Relaxed structures: Pa-3 RuS2(100) on P21/m ZrSe3(001)

2 cells of RuS2(100) on 3 of ZrSe3(001), with [010] along [100]; the film is strained by +0.4% and −3.6% in the plane and +0.7% along its normal. The learned potential PET-MAD placed the film on the substrate, for up to three pairs of terminations. DFT then relaxed up to 6 Å on each side of the interface, with the rest of the substrate held and the rest of the film rigid, and the same atoms of each slab alone.

The interface (32 Ru, 64 S, 54 Se and 18 Zr atoms), relaxed in r2SCAN+rVV10:
168
Lattice="0 5.4177 0 -11.283 0 0 0 0 64" pbc="T T F"
Se -10.35 2.155 7.64
Se -6.589 2.155 7.64
Se -2.828 2.155 7.64
Se -10.341 5.232 7.616
Se -6.58 5.232 7.616
Se -2.819 5.232 7.616
Zr -8.465 0.978 9.261
Zr -4.704 0.978 9.261
Zr -0.943 0.978 9.261
Se -8.462 3.69 10.248
Se -4.701 3.69 10.248
Se -0.94 3.69 10.248
Se -10.344 0.977 11.243
Se -6.583 0.977 11.243
Se -2.822 0.977 11.243
Zr -10.343 3.688 12.229
Zr -6.582 3.688 12.229
Zr -2.821 3.688 12.229
Se -8.462 2.49 13.834
Se -4.701 2.49 13.834
Se -0.94 2.49 13.834
Se -8.462 4.844 13.891
Se -4.701 4.844 13.891
Se -0.94 4.844 13.891
Se -10.343 1.056 17.071
Se -6.582 1.056 17.071
Se -2.821 1.056 17.071
Se -10.343 3.41 17.128
Se -6.582 3.41 17.128
Se -2.821 3.41 17.128
Zr -8.462 2.211 18.732
Zr -4.701 2.211 18.732
Zr -0.94 2.211 18.732
Se -8.462 4.924 19.705
Se -4.701 4.924 19.705
Se -0.94 4.924 19.705
Se -10.343 2.209 20.721
Se -6.582 2.209 20.721
Se -2.821 2.209 20.721
Zr -10.343 4.922 21.693
Zr -6.582 4.922 21.693
Zr -2.821 4.922 21.693
Se -8.462 3.724 23.298
Se -4.701 3.724 23.298
Se -0.94 3.724 23.298
Se -8.462 0.66 23.355
Se -4.701 0.66 23.355
Se -0.94 0.66 23.355
Se -10.343 2.29 26.535
Se -6.582 2.29 26.535
Se -2.821 2.29 26.535
Se -10.343 4.644 26.592
Se -6.582 4.644 26.592
Se -2.821 4.644 26.592
Zr -8.462 3.445 28.196
Zr -4.701 3.445 28.196
Zr -0.94 3.445 28.196
Se -8.469 0.702 29.153
Se -4.694 0.755 29.167
Se -0.947 0.755 29.172
Se -10.345 3.423 30.182
Se -6.586 3.428 30.177
Se -2.818 3.456 30.19
Zr -6.59 0.696 31.142
Zr -10.343 0.688 31.159
Zr -2.822 0.794 31.166
Se -8.468 2.048 32.487
Se -1.014 4.844 32.588
Se -4.649 4.85 32.555
Se -4.831 1.75 32.98
Se -0.779 1.733 33.057
Se -8.486 5.197 33.141
S -2.713 2.773 35.443
S -11.14 4.287 35.445
S -8.312 2.743 35.485
S -5.521 4.302 35.485
Ru -6.197 2.186 36.144
Ru -0.58 2.184 36.072
Ru -9.018 4.857 36.084
Ru -3.392 4.862 36.156
S -1.169 0.048 36.66
S -6.815 0.052 36.683
S -9.638 1.573 36.652
S -3.99 1.584 36.683
S -6.772 2.763 38.218
S -1.123 2.762 38.186
S -9.588 4.281 38.193
S -3.951 4.282 38.22
Ru -8.951 2.164 38.858
Ru -3.301 2.171 38.859
Ru -6.128 4.876 38.869
Ru -0.481 4.878 38.853
S -8.305 0.055 39.503
S -2.654 0.058 39.51
S -11.123 1.571 39.498
S -5.477 1.57 39.512
S -8.299 2.76 41.042
S -2.657 2.76 41.042
S -11.115 4.283 41.043
S -5.473 4.283 41.043
Ru -6.118 2.171 41.681
Ru -0.476 2.171 41.681
Ru -8.94 4.877 41.683
Ru -3.299 4.877 41.683
S -6.761 0.055 42.323
S -1.119 0.055 42.323
S -9.579 1.577 42.322
S -3.937 1.577 42.322
S -6.763 2.764 43.871
S -1.122 2.764 43.871
S -9.577 4.286 43.871
S -3.936 4.286 43.871
Ru -8.939 2.167 44.51
Ru -3.298 2.167 44.51
Ru -6.115 4.877 44.514
Ru -0.473 4.877 44.514
S -8.297 0.05 45.153
S -2.655 0.05 45.153
S -11.116 1.575 45.151
S -5.475 1.575 45.151
S -8.299 2.76 46.7
S -2.657 2.76 46.7
S -11.115 4.283 46.701
S -5.473 4.283 46.701
Ru -6.118 2.171 47.34
Ru -0.476 2.171 47.34
Ru -8.94 4.877 47.342
Ru -3.299 4.877 47.342
S -6.761 0.055 47.982
S -1.119 0.055 47.982
S -9.579 1.577 47.981
S -3.937 1.577 47.981
S -6.763 2.764 49.529
S -1.122 2.764 49.529
S -9.577 4.286 49.529
S -3.936 4.286 49.529
Ru -8.939 2.167 50.169
Ru -3.298 2.167 50.169
Ru -6.115 4.877 50.172
Ru -0.473 4.877 50.172
S -8.297 0.05 50.811
S -2.655 0.05 50.811
S -11.116 1.575 50.809
S -5.475 1.575 50.809
S -8.298 2.764 52.354
S -2.657 2.764 52.354
S -11.116 4.277 52.353
S -5.475 4.277 52.353
Ru -6.12 2.154 53.002
Ru -0.478 2.154 53.002
Ru -8.939 4.887 53.004
Ru -3.298 4.887 53.004
S -6.781 0.046 53.651
S -1.139 0.046 53.651
S -9.605 1.575 53.651
S -3.963 1.575 53.651
S -6.828 2.755 55.197
S -1.186 2.755 55.197
S -9.651 4.284 55.199
S -4.01 4.284 55.199
Ru -9.037 2.139 55.71
Ru -3.395 2.139 55.71
Ru -6.219 4.896 55.711
Ru -0.577 4.896 55.711
S -8.354 0.035 56.44
S -2.713 0.035 56.44
S -11.174 1.586 56.438
S -5.532 1.586 56.438

The strained slab of Pa-3 RuS2(100) alone (32 Ru and 64 S atoms), relaxed in r2SCAN+rVV10:
96
Lattice="0 5.4177 0 -11.283 0 0 0 0 34.56" pbc="T T F"
S -8.354 2.719 6.762
S -2.712 2.719 6.762
S -11.174 4.288 6.763
S -5.532 4.288 6.762
Ru -6.238 2.17 7.495
Ru -0.596 2.17 7.496
Ru -9.058 4.836 7.496
Ru -3.416 4.836 7.496
S -6.837 0.03 8.019
S -1.196 0.03 8.02
S -9.658 1.559 8.019
S -4.016 1.559 8.019
S -6.793 2.748 9.556
S -1.152 2.748 9.556
S -9.614 4.259 9.556
S -3.973 4.259 9.556
Ru -8.961 2.153 10.207
Ru -3.32 2.153 10.207
Ru -6.14 4.854 10.208
Ru -0.499 4.854 10.208
S -8.318 0.039 10.86
S -2.677 0.039 10.86
S -11.139 1.551 10.86
S -5.497 1.551 10.86
S -8.315 2.742 12.395
S -2.673 2.742 12.395
S -11.131 4.265 12.396
S -5.49 4.265 12.396
Ru -6.134 2.152 13.035
Ru -0.492 2.152 13.035
Ru -8.956 4.859 13.037
Ru -3.315 4.859 13.037
S -6.777 0.036 13.677
S -1.136 0.036 13.677
S -9.595 1.558 13.676
S -3.954 1.558 13.676
S -6.78 2.745 15.224
S -1.138 2.745 15.224
S -9.594 4.267 15.224
S -3.952 4.267 15.224
Ru -8.956 2.149 15.864
Ru -3.314 2.149 15.864
Ru -6.131 4.858 15.867
Ru -0.49 4.858 15.867
S -8.313 0.032 16.506
S -2.672 0.032 16.506
S -11.133 1.556 16.505
S -5.491 1.556 16.505
S -8.315 2.742 18.054
S -2.673 2.742 18.054
S -11.131 4.265 18.055
S -5.49 4.265 18.055
Ru -6.134 2.152 18.694
Ru -0.492 2.152 18.694
Ru -8.956 4.859 18.695
Ru -3.315 4.859 18.695
S -6.777 0.036 19.335
S -1.136 0.036 19.335
S -9.595 1.558 19.334
S -3.954 1.558 19.334
S -6.78 2.745 20.883
S -1.138 2.745 20.883
S -9.594 4.267 20.883
S -3.952 4.267 20.883
Ru -8.956 2.149 21.522
Ru -3.314 2.149 21.522
Ru -6.131 4.858 21.526
Ru -0.49 4.858 21.526
S -8.313 0.032 22.165
S -2.672 0.032 22.165
S -11.133 1.556 22.163
S -5.491 1.556 22.163
S -8.315 2.746 23.707
S -2.673 2.746 23.707
S -11.133 4.258 23.707
S -5.491 4.258 23.707
Ru -6.136 2.135 24.356
Ru -0.495 2.135 24.356
Ru -8.956 4.869 24.358
Ru -3.314 4.869 24.358
S -6.797 0.028 25.005
S -1.156 0.028 25.005
S -9.621 1.557 25.005
S -3.98 1.557 25.005
S -6.844 2.737 26.551
S -1.203 2.737 26.551
S -9.668 4.265 26.552
S -4.026 4.265 26.552
Ru -9.053 2.121 27.064
Ru -3.412 2.121 27.064
Ru -6.235 4.878 27.065
Ru -0.594 4.878 27.065
S -8.371 0.017 27.793
S -2.729 0.017 27.793
S -11.19 1.568 27.792
S -5.549 1.568 27.792
